Relaxed surfaces of V3GaC2 (P63/mmc)

Miller indices refer to the conventional cell with roughly a = 2.9 Å, c = 17.5 Å. A slab's termination, or an adsorbate's site, needn't be the most stable one. Unless it was free, the lattice is the bulk crystal's, which may come from another functional.

A (10-10) slab (20 C, 10 Ga and 30 V atoms), relaxed in PBEsol:
60
Lattice="2.8975 0 0 0 17.5355 0 0 0 29.6159" pbc="T T F"
Ga 0 4.384 7.403
V 1.449 2.354 8.36
V 1.449 6.413 8.36
C 0 1.169 8.895
C 0 7.599 8.895
V 1.449 0.097 9.897
Ga 1.449 4.384 9.919
V 1.449 8.67 9.897
C 0 10.003 10.542
C 0 16.301 10.542
V 0 2.282 10.672
V 0 6.486 10.672
V 1.449 10.966 11.429
V 1.449 15.337 11.429
C 1.449 1.222 11.506
C 1.449 7.546 11.506
Ga 0 13.152 12.082
V 0 0.03 12.345
Ga 0 4.384 12.34
V 0 8.738 12.345
C 1.449 9.977 13.108
C 1.449 16.327 13.108
V 1.449 2.298 13.169
V 1.449 6.47 13.169
V 0 11.052 13.941
V 0 15.251 13.941
C 0 1.232 13.996
C 0 7.536 13.996
Ga 1.449 13.152 14.686
V 1.449 0 14.808
V 1.449 8.768 14.808
Ga 1.449 4.384 14.93
C 0 10 15.62
C 0 16.304 15.62
V 0 2.284 15.675
V 0 6.483 15.675
V 1.449 11.065 16.447
V 1.449 15.238 16.447
C 1.449 1.209 16.508
C 1.449 7.559 16.508
V 0 8.798 17.271
Ga 0 13.152 17.276
V 0 17.506 17.271
Ga 0 4.384 17.534
C 1.449 9.989 18.11
C 1.449 16.314 18.11
V 1.449 2.198 18.187
V 1.449 6.57 18.187
V 0 11.05 18.944
V 0 15.254 18.944
C 0 1.235 19.074
C 0 7.533 19.074
V 1.449 8.865 19.718
Ga 1.449 13.152 19.697
V 1.449 17.438 19.718
C 0 9.936 20.721
C 0 16.367 20.721
V 1.449 11.122 21.256
V 1.449 15.181 21.256
Ga 0 13.152 22.213

A (0001) slab (4 C, 2 Ga and 6 V atoms), relaxed in PBEsol with the first 5 atoms held:
12
Lattice="2.8975 0 0 -1.4488 2.5093 0 0 0 29.9959" pbc="T T F"
V 1.449 0.836 11.849
Ga 0 0 13.948
V 1.449 0.836 16.048
C 0 1.673 17.11
V 0 0 18.332
V 0 1.673 7.347
C 1.449 0.836 8.324
V 0 0 9.584
C 0 1.673 10.792
C 1.449 0.836 19.557
V 0 1.673 20.624
Ga 0 0 22.746

A (10-11) slab (20 C, 10 Ga and 30 V atoms), relaxed in PBEsol with the first 32 atoms held:
60
Lattice="2.8975 0 0 1.4488 17.7141 0 0 0 29.5807" pbc="T T F"
V 1.449 17.003 11.627
C 1.449 6.877 11.868
Ga 2.898 3.629 12.248
C 2.898 15.675 12.282
V 1.449 10.348 12.365
V 1.449 1.432 12.779
V 2.898 7.968 12.869
V 1.449 14.505 12.959
V 1.449 5.589 13.373
C 2.898 0.262 13.456
Ga 2.898 12.308 13.49
C 1.449 9.059 13.87
V 2.898 16.648 14.111
C 2.898 6.522 14.352
Ga 1.449 3.273 14.732
V 2.898 9.993 14.849
C 1.449 15.32 14.766
V 2.898 1.076 15.263
V 1.449 7.613 15.353
V 2.898 14.15 15.443
V 2.898 5.233 15.857
C 2.898 17.62 15.94
Ga 1.449 11.953 15.974
C 2.898 8.704 16.354
V 1.449 16.292 16.595
C 1.449 6.166 16.836
Ga 2.898 2.918 17.216
C 2.898 14.964 17.25
V 1.449 9.637 17.333
V 1.449 0.721 17.747
V 2.898 7.257 17.837
V 1.449 13.794 17.928
Ga 2.898 4.333 7.411
V 1.449 2.155 8.039
C 2.898 0.901 8.395
V 1.449 6.246 8.63
V 2.898 17.411 9.237
C 2.898 7.348 9.33
C 1.449 15.989 9.7
Ga 1.449 3.971 9.856
V 2.898 1.768 10.307
V 1.449 8.276 10.49
V 2.898 14.929 10.467
V 2.898 5.956 10.895
C 1.449 0.594 10.978
Ga 1.449 12.691 10.95
C 2.898 9.495 11.329
V 1.449 4.925 18.345
Ga 2.898 11.559 18.487
C 1.449 17.346 18.499
C 1.449 8.344 18.829
V 2.898 15.921 18.957
C 2.898 5.727 19.379
C 1.449 14.728 19.814
V 2.898 9.274 19.851
V 1.449 6.954 20.203
V 2.898 13.494 20.209
Ga 1.449 11.386 20.981
C 2.898 7.849 21.382
V 1.449 8.939 22.009

A (20-21) slab (36 C, 18 Ga and 54 V atoms), relaxed in PBEsol with the first 60 atoms held:
108
Lattice="2.8975 0 0 1.4488 35.1607 0 0 0 29.2191" pbc="T T F"
C 1.449 7.228 11.677
V 2.898 19.53 11.719
Ga 1.449 30.43 11.66
V 1.449 10.725 11.927
V 2.898 23.719 12.019
V 1.449 34.803 11.973
V 1.449 14.914 12.227
Ga 2.898 4.015 12.286
C 2.898 27.216 12.269
C 1.449 18.411 12.477
V 2.898 8.387 12.599
C 2.898 33.524 12.72
Ga 2.898 12.76 12.912
C 1.449 24.719 12.929
V 1.449 1.861 12.97
V 2.898 17.133 13.224
V 1.449 28.216 13.179
V 1.449 6.049 13.27
C 1.449 9.546 13.52
Ga 2.898 21.505 13.537
V 1.449 32.405 13.479
C 2.898 0.741 13.729
V 2.898 25.878 13.85
C 1.449 15.854 13.972
C 2.898 7.049 14.18
V 1.449 19.351 14.222
Ga 2.898 30.251 14.163
V 2.898 10.546 14.43
V 1.449 23.54 14.521
V 2.898 34.623 14.476
V 2.898 14.735 14.73
Ga 1.449 3.835 14.789
C 1.449 27.037 14.772
C 2.898 18.232 14.98
V 1.449 8.208 15.102
C 1.449 33.345 15.223
Ga 1.449 12.581 15.415
C 2.898 24.54 15.432
V 2.898 1.682 15.473
V 1.449 16.954 15.727
V 2.898 28.037 15.682
V 2.898 5.87 15.773
C 2.898 9.367 16.023
Ga 1.449 21.326 16.04
V 2.898 32.226 15.982
C 1.449 0.562 16.232
V 1.449 25.699 16.353
C 2.898 15.675 16.474
C 1.449 6.87 16.683
V 2.898 19.172 16.725
Ga 1.449 30.072 16.666
V 1.449 10.367 16.933
V 2.898 23.361 17.024
V 1.449 34.444 16.979
V 1.449 14.556 17.233
Ga 2.898 3.656 17.292
C 2.898 26.858 17.275
C 1.449 18.053 17.483
V 2.898 8.029 17.605
C 2.898 33.166 17.726
Ga 2.898 4.371 7.409
V 1.449 2.243 8.193
V 1.449 6.365 8.489
C 2.898 1.016 8.637
Ga 2.898 21.85 8.653
C 2.898 7.518 9.11
V 1.449 19.717 9.436
V 2.898 35.034 9.562
V 1.449 23.852 9.729
Ga 1.449 4.186 9.876
C 2.898 18.492 9.895
C 1.449 33.646 10.125
V 1.449 8.519 10.198
C 2.898 24.995 10.357
V 2.898 2.019 10.481
V 2.898 6.243 10.773
V 1.449 17.346 10.831
C 2.898 9.815 10.958
V 2.898 32.645 10.969
Ga 1.449 21.677 11.112
C 1.449 0.896 11.234
C 2.898 15.95 11.395
V 1.449 25.992 11.458
V 1.449 1.443 17.981
Ga 2.898 12.364 17.951
C 1.449 24.272 17.994
V 2.898 16.721 18.105
V 1.449 27.84 18.18
V 1.449 5.738 18.274
C 1.449 9.182 18.518
V 1.449 32.054 18.481
C 2.898 0.429 18.82
V 2.898 25.565 18.755
C 1.449 15.601 19.058
Ga 2.898 29.89 19.084
C 2.898 6.61 19.25
V 2.898 34.205 19.387
V 2.898 10.18 19.471
V 2.898 14.405 19.543
C 1.449 26.566 19.845
V 1.449 7.891 19.985
C 1.449 33.063 20.318
Ga 1.449 12.359 20.459
V 2.898 27.715 20.471
V 2.898 31.836 20.765
C 2.898 8.867 21.098
Ga 1.449 29.708 21.551
V 1.449 9.995 21.651
